Relaxed crystal structures

Ti4Ni5Sb5 (I-4), relaxed in r2SCAN:
{"group": "I-4", "cell": {"a": 9.251, "c": 5.89}, "sites": [["Ti", "8g", 0.4013, 0.2007, 0.0031], ["Ni", "8g", 0.2089, 0.1056, 0.2668], ["Ni", "2c", 0, 0.5, 0.25], ["Sb", "8g", 0.4078, 0.2123, 0.5051], ["Sb", "2b", 0, 0, 0.5]]}

Ti2Ni3Sb3 (Imm2), relaxed in r2SCAN:
{"group": "Imm2", "cell": {"a": 4.059, "b": 12.579, "c": 5.866}, "sites": [["Ti", "4d", 0, 0.3296, 0], ["Ni", "2b", 0.5, 0, 0.2789], ["Ni", "4d", 0, 0.175, 0.7404], ["Sb", "2a", 0, 0, 0.5272], ["Sb", "4d", 0, 0.3455, 0.5031]]}

TiVSb4 (P4/mcc), relaxed in r2SCAN:
{"group": "P4/mcc", "cell": {"a": 6.628, "c": 5.859}, "sites": [["Ti", "2a", 0, 0, 0.25], ["V", "2c", 0.5, 0.5, 0.25], ["Sb", "8m", 0.1543, 0.6514, 0]]}

TiVSb4 (P4/mcc), no spin, relaxed in r2SCAN:
{"group": "P4/mcc", "cell": {"a": 6.64, "c": 5.695}, "sites": [["Ti", "2a", 0, 0, 0.25], ["V", "2c", 0.5, 0.5, 0.25], ["Sb", "8m", 0.1576, 0.6503, 0]]}

TiVSb4 (P2/m), relaxed in r2SCAN:
{"group": "P2/m", "cell": {"a": 6.318, "b": 3.249, "c": 7.188, "beta": 90.13}, "sites": [["Ti", "1a", 0, 0, 0], ["V", "1h", 0.5, 0.5, 0.5], ["Sb", "2m", 0.1709, 0, 0.3676], ["Sb", "2n", 0.6656, 0.5, 0.1398]]}
